Relaxed structures from a DFT study of Al substituting for Ru at the asymmetric 52.2° grain boundary (3 -4 0)/(2 -11 10) (Σ75) in CsCl-type RuAl

They can include metastable forms and reference structures, such as a clean host or a free molecule. Learned potentials proposed many of the starting structures, and made any amorphous part.

A form of the boundary (Al173Ru141), relaxed in r2SCAN:
314
Lattice="8.9491 0 0.0057 -2.983 14.9152 0.003 3.4465 0.3189 32.0378" pbc="T T T"
Ru -1.492 7.458 0
Ru 4.403 7.457 0.006
Al 2.984 5.333 0.281
Al 0.002 5.382 0.286
Al 5.971 5.38 0.295
Ru 1.481 3.282 0.613
Ru 4.48 3.278 0.611
Ru 7.467 3.306 0.616
Al 0 1.195 0.905
Al 2.971 1.195 0.911
Al 5.974 1.197 0.89
Ru -1.5 14.008 1.176
Ru 1.492 14.019 1.178
Ru 4.473 14.015 1.18
Al -0.017 11.908 1.46
Al 2.993 11.923 1.472
Al 5.97 11.906 1.482
Ru 4.476 9.844 1.819
Ru 1.493 9.851 1.806
Ru -1.491 9.768 1.895
Al 0.103 7.736 1.979
Al 5.876 7.737 1.997
Al 2.982 7.775 2.169
Ru 1.515 5.656 2.378
Ru 4.46 5.667 2.386
Ru 7.471 5.752 2.457
Al 0.011 3.595 2.731
Al 2.974 3.573 2.719
Al 5.967 3.608 2.709
Ru 1.474 1.501 3.003
Ru 4.484 1.509 2.972
Ru 7.448 1.519 2.969
Al -0.021 14.343 3.249
Al 5.944 14.335 3.257
Al 2.993 14.354 3.259
Ru -1.484 12.23 3.543
Ru 1.487 12.271 3.524
Ru 4.461 12.258 3.573
Al 2.99 10.143 3.924
Al 0.079 10.257 3.9
Al 5.889 10.256 3.922
Al 7.503 8.06 4.145
Ru 1.384 8.053 4.221
Ru 4.572 8.092 4.242
Al 0.15 5.812 4.443
Al 5.866 5.842 4.423
Al 2.993 5.962 4.465
Ru 7.456 3.866 4.825
Ru 1.52 3.792 4.947
Ru 4.449 3.826 4.85
Al 2.998 1.775 5.048
Al 5.981 1.832 5.09
Al 8.884 1.806 5.072
Ru -1.535 14.663 5.35
Ru 1.468 14.686 5.331
Ru 4.457 14.626 5.425
Al 2.923 12.536 5.489
Al 6.021 12.539 5.543
Al -0.017 12.55 5.604
Ru 7.459 10.429 5.995
Ru 1.511 10.462 6.023
Ru 7.493 6.421 6.284
Al 2.974 8.401 6.269
Al 5.956 8.465 6.312
Ru 4.499 10.569 6.303
Al 0.104 8.431 6.43
Ru 1.545 6.267 6.588
Ru 4.553 6.319 6.57
Al 5.957 4.158 6.856
Al 3.082 4.34 6.894
Al 8.812 4.312 6.855
Al 5.841 0.242 7.268
Al -0.019 14.895 7.301
Al 8.938 0.119 7.389
Ru 7.493 2.159 7.417
Al 1.437 2.343 7.521
Ru 4.192 2.224 7.619
Ru 1.58 12.895 7.639
Ru -1.586 12.944 7.747
Al 4.391 12.883 7.661
Al 0.021 10.753 8.023
Al 2.81 10.593 8.172
Al 6.249 10.829 8.243
Al 6.209 6.442 8.34
Al 0.01 6.444 8.391
Ru 7.411 8.612 8.444
Al 3.147 6.678 8.475
Ru 1.454 8.595 8.621
Al 4.716 8.742 8.556
Ru 1.905 0.801 9.474
Al 5.935 2.632 9.458
Ru 0.658 3.964 9.528
Ru 3.792 14.699 9.483
Al -0.082 13.17 9.58
Al 4.37 0.435 9.676
Al 2.566 12.585 9.703
Al 6.109 13.73 9.678
Al 8.464 1.699 9.77
Al 3.107 3.066 9.918
Ru 4.768 5.064 9.85
Al 7.309 4.765 10.271
Al 2.027 5.95 10.619
Ru 8.578 6.962 10.634
Ru 3.676 7.954 10.641
Al 6.072 7.321 10.735
Al 7.751 9.482 10.761
Al 1.339 8.689 11.091
Al 5.142 10.104 11.094
Ru 2.771 10.677 11.073
Ru 6.951 11.943 11.119
Al 0.442 11.494 11.511
Al 4.301 12.893 11.563
Ru 1.733 13.652 11.598
Ru 5.773 14.981 11.694
Al -0.751 14.331 11.807
Al 6.268 0.762 11.867
Ru 3.746 1.466 11.854
Al 1.259 2.151 11.925
Ru 7.701 2.87 11.894
Al 5.198 3.583 12.158
Ru 2.715 4.207 12.167
Al 9.153 4.948 12.377
Ru 6.669 5.631 12.488
Al 4.194 6.308 12.562
Ru 1.708 6.997 12.82
Ru 5.728 8.442 12.898
Al 8.172 7.7 12.992
Al 3.253 9.085 13.085
Ru 0.73 9.789 13.216
Al 7.197 10.546 13.346
Ru 4.748 11.205 13.323
Al 2.286 11.896 13.463
Ru -0.233 12.6 13.586
Al 6.25 13.264 13.603
Ru 3.761 14.001 13.76
Al 1.245 14.712 13.887
Ru 1.719 0.488 13.95
Al 8.191 1.193 13.98
Ru 5.713 1.878 14.053
Al 3.232 2.555 14.164
Ru 9.683 3.246 14.221
Al 7.191 3.927 14.353
Ru 4.7 4.649 14.463
Al 2.234 5.282 14.589
Ru 8.675 5.989 14.718
Al 6.2 6.726 14.816
Ru 3.723 7.403 14.924
Al 1.229 8.109 15.084
Ru 7.68 8.843 15.154
Al 5.204 9.532 15.24
Ru 2.734 10.217 15.352
Al 0.231 10.941 15.493
Ru 6.694 11.635 15.573
Al 4.22 12.286 15.663
Ru 1.752 12.994 15.757
Al -0.731 13.682 15.844
Ru 5.719 14.374 15.896
Al 6.208 0.165 16.018
Ru 3.714 0.871 16.139
Al 10.164 1.563 16.192
Ru 7.681 2.251 16.278
Al 5.213 2.958 16.373
Ru 2.739 3.61 16.462
Al 9.202 4.304 16.543
Ru 6.699 5.028 16.684
Al 4.229 5.713 16.795
Ru 1.753 6.402 16.882
Al 8.204 7.136 16.951
Ru 5.71 7.842 17.112
Al 3.233 8.519 17.22
Ru 0.758 9.256 17.317
Al 7.199 9.963 17.447
Ru 4.733 10.596 17.572
Al 2.242 11.318 17.682
Ru -0.25 11.999 17.815
Al 6.201 12.69 17.871
Ru 3.72 13.366 17.982
Al 8.188 0.533 18.149
Al 1.242 14.052 18.055
Ru 7.714 14.757 18.085
Ru 5.672 1.244 18.276
Al 3.183 1.981 18.433
Ru 9.666 2.644 18.45
Al 7.147 3.349 18.572
Ru 4.685 4.04 18.713
Al 2.236 4.699 18.69
Ru 8.703 5.455 18.82
Al 6.18 6.16 18.95
Al 1.261 7.545 19.044
Ru 3.705 6.802 19.138
Ru 7.725 8.248 19.215
Al 5.239 8.936 19.473
Ru 2.764 9.614 19.548
Al 0.28 10.297 19.658
Ru 6.718 11.038 19.868
Al 4.235 11.662 19.877
Ru 1.732 12.375 20.141
Al 8.174 13.094 20.111
Al 10.184 0.914 20.229
Ru 5.687 13.779 20.182
Al 3.165 14.483 20.168
Ru 3.66 0.264 20.342
Ru 7.7 1.593 20.438
Al 5.132 2.352 20.473
Al 8.991 3.75 20.524
Ru 2.482 3.302 20.916
Al 4.291 5.141 20.941
Al 8.093 6.555 20.944
Ru 6.662 4.568 20.963
Al 1.682 5.762 21.275
Al 3.361 7.924 21.301
Ru 5.757 7.291 21.394
Ru 0.855 8.283 21.402
Al 7.406 9.295 21.416
Al 2.124 10.48 21.764
Al 6.326 12.179 22.118
Ru 4.664 10.181 22.185
Al 6.867 2.659 22.333
Al 0.969 13.546 22.265
Al 3.324 1.515 22.357
Al 5.063 14.81 22.359
Al 9.515 2.075 22.456
Ru 8.775 11.28 22.507
Ru 5.641 0.546 22.552
Al 3.498 12.613 22.578
Ru 7.528 14.444 22.561
Ru 7.979 6.65 23.415
Al 4.717 6.502 23.48
Ru 2.021 6.633 23.591
Al 6.286 8.567 23.561
Al 9.423 8.801 23.644
Al 3.223 8.803 23.696
Al 3.184 4.416 23.793
Al 6.623 4.652 23.863
Al 9.412 4.492 24.013
Ru 11.019 2.3 24.288
Al 5.042 2.361 24.374
Ru 7.853 2.35 24.396
Ru 5.241 13.02 24.416
Al 7.995 12.901 24.514
Ru 1.94 13.086 24.618
Al 0.495 15.126 24.647
Al 9.452 0.35 24.735
Al 3.592 15.002 24.767
Al 6.351 10.905 25.142
Al 0.621 10.933 25.181
Al 3.476 11.087 25.18
Ru 7.888 8.978 25.447
Ru 4.88 8.925 25.466
Al 9.329 6.814 25.605
Ru 4.934 4.676 25.733
Al 3.477 6.78 25.723
Al 6.458 6.843 25.766
Ru 1.94 8.824 25.752
Ru 1.974 4.816 26.041
Ru 7.922 4.783 26.012
Al 9.45 2.695 26.431
Al 3.412 2.706 26.492
Al 6.51 2.708 26.547
Ru 4.976 0.619 26.61
Ru 7.965 0.559 26.705
Ru 10.968 0.582 26.686
Al 3.451 13.412 26.946
Al 0.549 13.439 26.963
Al 6.435 13.47 26.987
Ru 7.913 11.452 27.089
Ru 1.977 11.379 27.211
Ru 4.984 11.419 27.185
Al 6.44 9.283 27.571
Al 3.567 9.403 27.613
Al 9.283 9.432 27.593
Ru 4.861 7.153 27.793
Ru 8.049 7.192 27.814
Al 1.93 7.185 27.891
Al 3.544 4.989 28.114
Al 9.354 4.988 28.136
Al 6.443 5.102 28.112
Ru 4.972 2.986 28.463
Ru 7.946 2.974 28.512
Ru 10.917 3.015 28.492
Al 3.489 0.91 28.779
Al 6.44 0.891 28.776
Al 9.454 0.902 28.786
Ru 7.959 13.744 29.032
Ru 1.985 13.725 29.067
Ru 4.949 13.736 29.063
Al 3.466 11.637 29.327
Al 9.422 11.65 29.305
Al 6.459 11.672 29.316
Ru 1.962 9.493 29.579
Ru 4.973 9.578 29.649
Ru 7.918 9.588 29.657
Al 6.451 7.469 29.866
Al 3.557 7.508 30.038
Ru 10.924 5.477 30.141
Al 9.33 7.509 30.056
Ru 4.957 5.4 30.217
Ru 7.94 5.394 30.23
Al 3.463 3.338 30.554
Al 6.44 3.322 30.564
Al 9.45 3.337 30.576
Ru 4.96 1.229 30.855
Ru 7.941 1.225 30.858
Ru 10.933 1.237 30.859
Al 3.459 14.047 31.145
Al 6.462 14.049 31.124
Al 9.433 14.05 31.131
Ru 1.966 11.938 31.42
Ru 4.952 11.967 31.425
Ru 7.952 11.963 31.422
Al 3.462 9.864 31.74
Al 9.431 9.862 31.749
Al 6.448 9.912 31.754
Ru 5.03 7.788 32.03

A form of the boundary (Al171Ru139), relaxed in r2SCAN:
310
Lattice="8.9491 0 0.0041 -2.983 14.9152 0.004 3.1061 0.5504 31.7982" pbc="T T T"
Ru -1.492 7.458 0
Ru 1.574 7.468 0.001
Al 2.983 5.333 0.271
Al -0.002 5.378 0.275
Al 5.967 5.379 0.28
Ru 1.481 3.274 0.599
Ru 4.476 3.277 0.6
Ru 7.462 3.301 0.592
Al -0.01 1.194 0.909
Al 2.982 1.191 0.919
Al 5.968 1.199 0.888
Ru -1.494 14.002 1.181
Ru 1.496 14.014 1.178
Ru 4.465 14.008 1.17
Al -0.002 11.908 1.49
Al 2.98 11.92 1.487
Al 5.971 11.911 1.501
Ru 1.498 9.843 1.817
Ru 4.478 9.846 1.815
Ru -1.488 9.773 1.899
Al 0.091 7.739 2.001
Al 5.887 7.731 1.997
Al 2.992 7.773 2.18
Ru 1.51 5.656 2.369
Ru 4.452 5.658 2.367
Ru 7.475 5.734 2.421
Al 0.012 3.584 2.707
Al 2.965 3.566 2.713
Al 5.96 3.603 2.685
Ru 1.481 1.487 2.999
Ru 4.486 1.508 2.986
Ru 7.428 1.52 2.968
Al 5.926 14.331 3.235
Al 0.017 14.331 3.253
Al 2.973 14.354 3.266
Ru -1.482 12.236 3.567
Ru 1.508 12.269 3.573
Ru 4.443 12.267 3.567
Al 2.999 10.13 3.927
Al 0.091 10.257 3.897
Al 5.898 10.264 3.907
Ru 1.395 8.048 4.235
Ru 4.612 8.067 4.222
Al 7.476 8.089 4.203
Al 0.144 5.823 4.441
Al 5.883 5.843 4.392
Al 2.972 5.962 4.46
Ru 4.443 3.832 4.826
Ru 7.449 3.889 4.779
Ru 1.505 3.78 4.944
Al 3.017 1.76 5.047
Al 8.865 1.813 5.033
Al 5.943 1.823 5.136
Ru -1.529 14.655 5.291
Ru 4.444 14.675 5.344
Ru 1.472 14.648 5.388
Al 5.985 12.528 5.582
Al 2.947 12.554 5.641
Al -0.025 12.532 5.66
Ru -1.451 10.379 5.983
Ru 1.515 10.471 6.015
Ru 4.503 10.49 6.051
Ru 7.487 6.495 6.28
Al 3.016 8.41 6.273
Ru 4.55 6.305 6.502
Al 0.166 8.424 6.473
Al 5.915 8.509 6.47
Ru 1.517 6.23 6.621
Al 5.956 4.206 6.797
Al 8.751 4.372 6.848
Al 3.107 4.311 6.879
Al -0.087 14.85 7.281
Al 5.92 14.991 7.28
Ru 7.441 2.219 7.355
Al 1.387 2.365 7.384
Al 3.001 14.987 7.373
Ru 4.211 2.106 7.554
Ru 4.479 12.889 7.641
Ru -1.621 12.897 7.746
Ru 1.422 12.846 7.798
Al 0.036 10.71 8.093
Al 2.994 10.747 8.052
Al 6.079 10.75 8.147
Al 6.119 6.597 8.296
Al 3.2 6.678 8.399
Al -0.024 6.514 8.527
Ru 1.652 8.583 8.525
Ru 7.596 8.612 8.605
Ru 4.573 8.777 8.666
Ru 1.689 0.87 9.36
Al 5.812 2.893 9.369
Ru 0.527 3.965 9.4
Al 3.019 13.119 9.483
Al 5.803 13.792 9.55
Al 4.233 0.536 9.592
Al -0.255 13.255 9.596
Al 8.218 1.707 9.667
Al 3.014 3.165 9.759
Ru 4.684 5.285 9.92
Al 7.295 4.966 10.205
Al 1.837 5.895 10.423
Al 6.034 7.519 10.612
Al 3.19 8.239 10.644
Ru 2.432 10.796 10.601
Al 0.605 8.682 10.681
Al 7.281 9.813 10.724
Al 4.829 10.376 10.886
Ru 6.701 12.191 11.146
Al 0.189 11.592 11.428
Ru 1.621 13.666 11.372
Al 4.171 12.988 11.649
Ru 5.584 15.077 11.605
Ru 3.6 1.559 11.724
Ru 7.513 2.971 11.733
Al -0.916 14.47 11.719
Al 6.091 0.84 11.763
Al 1.089 2.261 11.766
Ru 2.571 4.301 12.033
Al 5.048 3.689 12.055
Al 9.021 5.053 12.325
Ru 6.524 5.779 12.365
Al 4.059 6.374 12.481
Ru 1.603 7.177 12.525
Ru 5.511 8.6 12.729
Al 7.976 7.794 12.809
Al 2.998 9.307 13.04
Ru 0.523 9.833 12.98
Ru 4.555 11.266 13.246
Al 7.03 10.665 13.268
Al 2.076 11.991 13.368
Ru -0.402 12.717 13.488
Al 6.075 13.381 13.556
Ru 3.566 14.119 13.679
Al 1.086 14.809 13.715
Ru 1.557 0.611 13.842
Al 8.017 1.31 13.872
Ru 5.546 1.99 13.938
Al 3.072 2.666 14.035
Ru 9.534 3.349 14.105
Al 7.051 4.035 14.214
Ru 4.546 4.745 14.354
Al 2.066 5.436 14.421
Ru 8.522 6.131 14.584
Al 6.026 6.865 14.695
Ru 3.551 7.538 14.765
Al 1.059 8.226 14.932
Ru 7.514 8.944 15.035
Al 5.028 9.613 15.17
Ru 2.541 10.345 15.267
Al 0.055 11.025 15.361
Ru 6.516 11.724 15.483
Al 4.042 12.416 15.554
Ru 1.564 13.105 15.641
Al -0.92 13.792 15.725
Ru 5.544 14.507 15.809
Al 6.035 0.281 15.898
Ru 3.543 0.97 15.987
Al 10.006 1.685 16.072
Ru 7.523 2.372 16.156
Al 5.044 3.061 16.243
Ru 2.57 3.753 16.314
Al 9.031 4.452 16.435
Ru 6.546 5.132 16.53
Al 4.058 5.865 16.627
Ru 1.573 6.533 16.761
Al 8.028 7.251 16.864
Ru 5.536 7.939 17.032
Al 3.061 8.612 17.102
Ru 0.564 9.346 17.213
Al 7.021 10.041 17.375
Ru 4.541 10.732 17.443
Al 2.036 11.442 17.582
Ru -0.447 12.128 17.692
Al 6.014 12.811 17.761
Ru 3.54 13.487 17.859
Al 1.069 14.167 17.925
Ru 7.53 14.866 17.955
Al 8 0.668 18.081
Ru 5.521 1.358 18.118
Al 3.012 2.096 18.241
Ru 9.489 2.76 18.308
Al 7.011 3.486 18.429
Al 2.057 4.812 18.528
Ru 4.532 4.211 18.551
Ru 8.564 5.644 18.816
Al 6.089 6.17 18.757
Al 1.111 7.683 18.988
Ru 3.576 6.877 19.068
Ru 7.484 8.3 19.272
Al 5.028 9.103 19.315
Ru 2.563 9.698 19.432
Al 0.066 10.424 19.472
Al 4.039 11.789 19.741
Ru 6.516 11.177 19.763
Al 7.998 13.216 20.031
Al 2.996 14.637 20.033
Al 10.003 1.007 20.077
Al 4.915 2.489 20.148
Ru 1.573 12.506 20.064
Ru 5.487 13.918 20.072
Ru 3.503 0.4 20.192
Ru 7.465 1.811 20.425
Al 8.898 3.885 20.369
Ru 2.386 3.286 20.651
Al 4.258 5.101 20.911
Al 1.806 5.664 21.072
Al 8.482 6.795 21.116
Ru 6.655 4.681 21.196
Al 5.897 7.238 21.153
Al 3.053 7.958 21.184
Al 7.249 9.582 21.374
Al 1.792 10.511 21.592
Ru 4.403 10.192 21.876
Al 6.073 12.312 22.038
Al 0.869 13.77 22.129
Al 3.284 1.685 22.247
Al 9.341 2.222 22.201
Al 4.854 14.941 22.204
Al 6.068 2.358 22.314
Ru 8.559 11.512 22.397
Al 3.275 12.584 22.428
Ru 7.398 14.607 22.437
Ru 4.514 6.7 23.131
Ru 1.49 6.865 23.191
Ru 7.435 6.895 23.272
Al 9.11 8.963 23.27
Al 5.887 8.799 23.398
Al 2.968 8.88 23.501
Al 3.008 4.728 23.65
Al 6.092 4.73 23.744
Al 9.051 4.767 23.704
Ru 7.665 2.631 23.998
Ru 10.708 2.58 24.051
Ru 4.608 2.588 24.156
Ru 4.876 13.371 24.243
Al 6.086 0.49 24.424
Al 7.7 13.112 24.413
Ru 1.645 13.258 24.442
Al 3.166 0.486 24.517
Al 9.174 0.627 24.516
Al 0.336 11.105 24.948
Al 5.98 11.166 24.918
Al 3.13 11.271 25
Ru 7.57 9.248 25.175
Al 3.171 6.968 25.327
Al 8.921 7.053 25.323
Ru 4.537 9.172 25.295
Al 6.07 7.067 25.524
Ru 1.6 8.982 25.517
Ru 4.583 4.987 25.746
Ru 7.572 5.006 25.781
Ru 10.538 5.098 25.814
Al 9.111 2.945 26.136
Al 3.101 2.949 26.214
Al 6.14 2.923 26.155
Ru 7.615 0.829 26.409
Ru 4.643 0.802 26.453
Ru 10.616 0.822 26.505
Al 3.144 13.654 26.66
Al 6.07 13.717 26.749
Al 0.222 13.664 26.764
Ru 7.582 11.697 26.852
Ru 1.638 11.589 27.018
Ru 4.644 11.646 26.971
Al 6.114 9.515 27.337
Al 3.204 9.634 27.405
Al 8.942 9.654 27.355
Al 1.611 7.389 27.593
Ru 4.475 7.41 27.575
Ru 7.692 7.429 27.561
Al 3.189 5.213 27.89
Al 8.996 5.22 27.9
Al 6.088 5.347 27.87
Ru 4.644 3.21 28.23
Ru 7.579 3.208 28.224
Ru 10.569 3.241 28.23
Al 6.113 1.123 28.53
Al 9.07 1.146 28.544
Al 3.16 1.146 28.562
Ru 1.659 13.957 28.828
Ru 4.6 13.969 28.81
Ru 7.606 13.99 28.798
Al 3.127 11.874 29.111
Al 6.122 11.911 29.084
Al 9.075 11.893 29.09
Ru 1.612 9.743 29.376
Ru 4.635 9.819 29.43
Ru 7.577 9.821 29.427
Al 6.095 7.704 29.617
Al 3.2 7.746 29.8
Al 8.996 7.738 29.795
Ru 10.575 5.704 29.897
Ru 4.608 5.631 29.981
Ru 7.589 5.634 29.979
Al 3.116 3.566 30.296
Al 6.107 3.557 30.31
Al 9.088 3.569 30.306
Ru 4.622 1.469 30.627
Ru 7.591 1.463 30.619
Ru 10.58 1.475 30.616
Al 3.119 14.278 30.908
Al 6.105 14.286 30.877
Al 9.097 14.284 30.888
Ru 1.624 12.176 31.205
Ru 4.611 12.2 31.197
Ru 7.606 12.203 31.197
Al 3.12 10.098 31.516
Al 6.103 10.144 31.526
Al 9.089 10.099 31.522
Ru 7.513 8.009 31.796

A form of the boundary (Al173Ru141), relaxed in r2SCAN:
314
Lattice="8.9491 0 0.0074 -2.983 14.9152 -0.0086 3.3596 0.6696 32.1824" pbc="T T T"
Ru 1.582 7.446 -0.003
Ru -1.492 7.458 0
Ru 4.41 7.456 0.001
Al 2.98 5.342 0.324
Al 0 5.385 0.319
Al 5.971 5.382 0.326
Ru 1.482 3.281 0.638
Ru 4.472 3.278 0.639
Ru 7.468 3.306 0.639
Al -0.001 1.199 0.921
Al 2.965 1.195 0.929
Al 5.976 1.203 0.902
Ru -1.504 14.006 1.172
Ru 1.495 14.023 1.167
Ru 4.469 14.022 1.169
Al -0.011 11.908 1.424
Al 2.995 11.923 1.446
Al 5.961 11.911 1.457
Ru -1.488 9.783 1.838
Ru 1.503 9.84 1.764
Ru 4.474 9.835 1.773
Al 0.092 7.744 2.002
Al 5.893 7.737 2.004
Al 2.988 7.761 2.173
Ru 1.506 5.661 2.413
Ru 4.462 5.664 2.408
Ru 7.476 5.752 2.47
Al 5.971 3.612 2.73
Al 0.01 3.598 2.757
Al 2.96 3.575 2.752
Ru 1.466 1.495 3.029
Ru 4.482 1.515 2.987
Ru 7.443 1.521 2.993
Al -0.022 14.348 3.244
Al 5.935 14.332 3.258
Al 2.99 14.361 3.263
Ru -1.474 12.225 3.512
Ru 1.479 12.279 3.487
Ru 4.451 12.27 3.541
Al 0.117 10.24 3.817
Al 5.886 10.247 3.834
Al 2.99 10.13 3.86
Ru 1.408 8.046 4.237
Ru 4.591 8.072 4.214
Al 7.5 8.065 4.227
Al 0.132 5.831 4.497
Al 5.89 5.852 4.458
Al 2.985 5.968 4.504
Ru 4.452 3.833 4.857
Ru 7.456 3.877 4.852
Ru 1.498 3.793 4.982
Al 2.986 1.779 5.072
Al 5.97 1.83 5.118
Al 8.879 1.806 5.104
Ru 1.449 14.682 5.335
Ru -1.538 14.635 5.355
Al 6.036 12.498 5.504
Al 2.879 12.551 5.468
Ru 4.455 14.618 5.456
Al -0.03 12.53 5.605
Ru -1.424 10.306 5.841
Ru 1.538 10.468 5.977
Ru 4.458 10.52 6.004
Al 3.016 8.376 6.3
Ru 7.497 6.463 6.384
Al 5.898 8.433 6.415
Al 0.207 8.395 6.495
Ru 4.566 6.307 6.576
Ru 1.509 6.23 6.667
Al 5.957 4.188 6.857
Al 3.099 4.334 6.88
Al 8.758 4.349 6.923
Al 5.798 0.251 7.302
Al -0.078 14.884 7.333
Al 8.971 0.156 7.409
Ru 7.44 2.178 7.46
Al 1.435 2.41 7.543
Ru 4.15 2.2 7.625
Al 4.352 12.992 7.563
Ru 1.503 12.918 7.666
Al 6.114 10.617 7.759
Ru -1.668 12.852 7.781
Al 0.104 10.76 7.957
Al 2.956 10.582 8.088
Al 6.147 6.635 8.424
Al 3.165 6.663 8.448
Al -0.01 6.504 8.622
Ru 1.654 8.558 8.63
Ru 7.673 8.679 8.594
Ru 4.671 8.708 8.69
Ru 1.876 0.918 9.518
Al 5.899 2.674 9.497
Ru 0.578 4.019 9.51
Ru 4.849 11.691 9.5
Ru 3.749 14.639 9.524
Al -0.143 13.212 9.628
Al 4.343 0.49 9.706
Al 8.39 1.73 9.806
Al 2.458 12.487 9.765
Al 6.131 13.869 9.761
Al 3.145 3.283 9.876
Al 7.236 10.58 10.011
Ru 4.652 5.739 10.224
Al 7.27 4.961 10.361
Al 1.863 5.961 10.544
Al 3.316 8.137 10.7
Al 6.329 7.78 10.757
Al 0.479 8.848 10.767
Ru 2.578 10.5 11.137
Al 5.066 10.215 11.407
Al 0.293 11.596 11.649
Ru 6.8 12.327 11.551
Ru 1.687 13.733 11.641
Al 4.242 13.028 11.654
Ru 3.736 1.64 11.847
Ru 5.727 15.157 11.779
Al 6.23 0.887 11.872
Al 1.227 2.316 11.926
Ru 7.648 3.046 11.899
Al -0.762 14.501 11.862
Al 5.177 3.788 12.151
Ru 2.674 4.379 12.171
Al 9.123 5.119 12.48
Ru 6.649 5.891 12.535
Ru 1.686 7.316 12.649
Al 4.152 6.448 12.692
Al 8.124 7.883 13.027
Ru 5.667 8.563 13.082
Al 3.188 9.332 13.3
Ru 0.684 9.888 13.285
Al 7.177 10.668 13.422
Ru 4.683 11.378 13.517
Al 2.21 12.032 13.564
Ru -0.263 12.772 13.715
Al 6.195 13.466 13.782
Ru 3.69 14.154 13.827
Al 1.212 14.87 13.921
Ru 1.693 0.667 14.002
Al 8.146 1.348 14.036
Ru 5.677 2.043 14.068
Al 3.202 2.718 14.181
Ru 9.662 3.401 14.266
Al 7.18 4.091 14.35
Ru 4.671 4.782 14.5
Al 2.192 5.503 14.554
Ru 8.668 6.176 14.751
Al 6.179 6.866 14.924
Ru 3.688 7.578 14.966
Al 1.194 8.272 15.151
Ru 7.635 9.001 15.261
Al 5.15 9.702 15.394
Ru 2.665 10.42 15.503
Al 0.18 11.085 15.584
Ru 6.657 11.772 15.706
Al 4.174 12.491 15.791
Ru 1.704 13.158 15.864
Al -0.79 13.851 15.936
Ru 5.671 14.558 16.008
Al 3.185 15.243 16.081
Ru 3.682 1.014 16.171
Al 10.142 1.721 16.244
Ru 7.648 2.413 16.316
Al 5.178 3.08 16.389
Ru 2.695 3.8 16.474
Al 9.172 4.487 16.596
Ru 6.688 5.152 16.677
Al 4.202 5.869 16.786
Ru 1.717 6.57 16.919
Al 8.158 7.3 17.029
Ru 5.664 7.993 17.214
Al 3.174 8.706 17.255
Ru 0.685 9.396 17.428
Al 7.16 10.068 17.626
Ru 4.681 10.79 17.68
Al 2.172 11.481 17.83
Ru -0.309 12.171 17.913
Al 6.151 12.854 17.999
Ru 3.675 13.528 18.112
Al 1.206 14.224 18.144
Ru 7.659 14.904 18.178
Al 8.14 0.702 18.259
Ru 5.663 1.418 18.353
Al 3.157 2.106 18.398
Ru 9.615 2.8 18.465
Al 7.142 3.54 18.616
Ru 4.669 4.194 18.663
Al 2.175 4.904 18.757
Ru 8.668 5.683 18.895
Al 6.164 6.239 18.88
Ru 3.685 7.009 19.098
Al 1.229 7.688 19.153
Ru 7.666 8.256 19.531
Al 5.2 9.124 19.488
Ru 2.703 9.681 19.645
Al 0.23 10.453 19.7
Ru 6.678 11.192 20.009
Al 4.176 11.783 20.029
Al 10.115 1.07 20.318
Ru 1.704 12.526 20.281
Al 8.125 13.256 20.254
Ru 5.616 13.932 20.333
Al 3.122 14.685 20.308
Ru 0.642 15.33 20.392
Ru 7.665 1.839 20.539
Al 5.111 2.544 20.526
Al 9.059 3.975 20.531
Ru 2.552 3.245 20.629
Al 4.286 5.357 20.773
Ru 6.775 5.072 21.043
Al 8.873 6.724 21.413
Al 3.024 7.791 21.423
Al 6.036 7.435 21.479
Al 7.489 9.611 21.636
Al 2.083 10.611 21.819
Ru 4.7 9.833 21.956
Al 2.116 4.992 22.169
Al 6.207 12.289 22.304
Al 3.221 1.703 22.419
Al 6.894 3.085 22.415
Al 0.962 13.842 22.374
Al 5.009 15.081 22.474
Al 9.495 2.36 22.552
Ru 5.603 0.933 22.656
Ru 4.503 3.881 22.68
Ru 8.774 11.552 22.67
Al 3.453 12.898 22.683
Ru 7.476 14.654 22.662
Ru 4.682 6.864 23.49
Ru 1.679 6.893 23.586
Ru 7.698 7.014 23.55
Al 9.362 9.068 23.558
Al 6.187 8.908 23.732
Al 3.205 8.937 23.756
Al 6.396 4.989 24.092
Al 9.248 4.811 24.223
Ru 11.02 2.72 24.398
Al 3.238 4.955 24.421
Ru 7.85 2.653 24.514
Al 5.001 2.58 24.617
Al 7.917 13.162 24.637
Ru 5.202 13.372 24.555
Ru 1.912 13.394 24.719
Al 9.43 0.688 24.847
Al 0.381 15.415 24.77
Al 3.554 15.32 24.878
Al 0.595 11.223 25.257
Al 6.253 11.237 25.299
Al 3.395 11.383 25.323
Ru 7.844 9.342 25.513
Ru 4.786 9.264 25.604
Al 9.145 7.177 25.685
Al 3.454 7.138 25.765
Ru 1.855 9.108 25.796
Al 6.336 7.196 25.88
Ru 4.894 5.052 26.175
Ru 7.814 5.104 26.202
Ru 1.828 5.265 26.332
Al 9.382 3.042 26.575
Ru 4.897 0.954 26.724
Al 6.473 3.021 26.711
Al 3.316 3.074 26.676
Ru 7.903 0.89 26.845
Ru 10.89 0.937 26.825
Al 3.382 13.741 27.062
Al 0.473 13.766 27.076
Al 6.366 13.793 27.108
Ru 7.854 11.779 27.198
Ru 1.896 11.694 27.328
Ru 4.901 11.739 27.323
Al 6.367 9.603 27.675
Al 3.462 9.72 27.721
Al 9.22 9.741 27.683
Ru 7.945 7.525 27.942
Al 1.853 7.507 27.953
Ru 4.761 7.5 27.966
Al 3.467 5.325 28.346
Al 6.363 5.441 28.32
Al 9.236 5.332 28.363
Ru 4.901 3.302 28.639
Ru 7.873 3.292 28.693
Ru 10.826 3.346 28.668
Al 3.417 1.24 28.922
Al 6.362 1.21 28.917
Al 9.375 1.223 28.936
Ru 1.909 14.051 29.187
Ru 4.87 14.057 29.192
Ru 7.886 14.077 29.151
Al 3.381 11.96 29.45
Al 6.392 11.997 29.427
Al 9.343 11.974 29.423
Ru 1.877 9.82 29.71
Ru 4.89 9.908 29.772
Ru 7.846 9.911 29.767
Al 6.364 7.811 30.007
Al 3.459 7.835 30.176
Al 9.26 7.827 30.177
Ru 10.841 5.788 30.342
Ru 4.878 5.736 30.407
Ru 7.849 5.731 30.416
Al 6.358 3.649 30.734
Al 3.392 3.661 30.723
Al 9.363 3.663 30.756
Ru 4.883 1.549 31.011
Ru 7.857 1.548 31.013
Ru 10.857 1.566 31.008
Al 3.376 14.368 31.278
Al 6.387 14.377 31.251
Al 9.354 14.373 31.259
Ru 1.884 12.265 31.541
Ru 4.88 12.294 31.541
Ru 7.87 12.291 31.542
Al 3.382 10.19 31.854
Al 6.372 10.23 31.856
Al 9.352 10.187 31.86
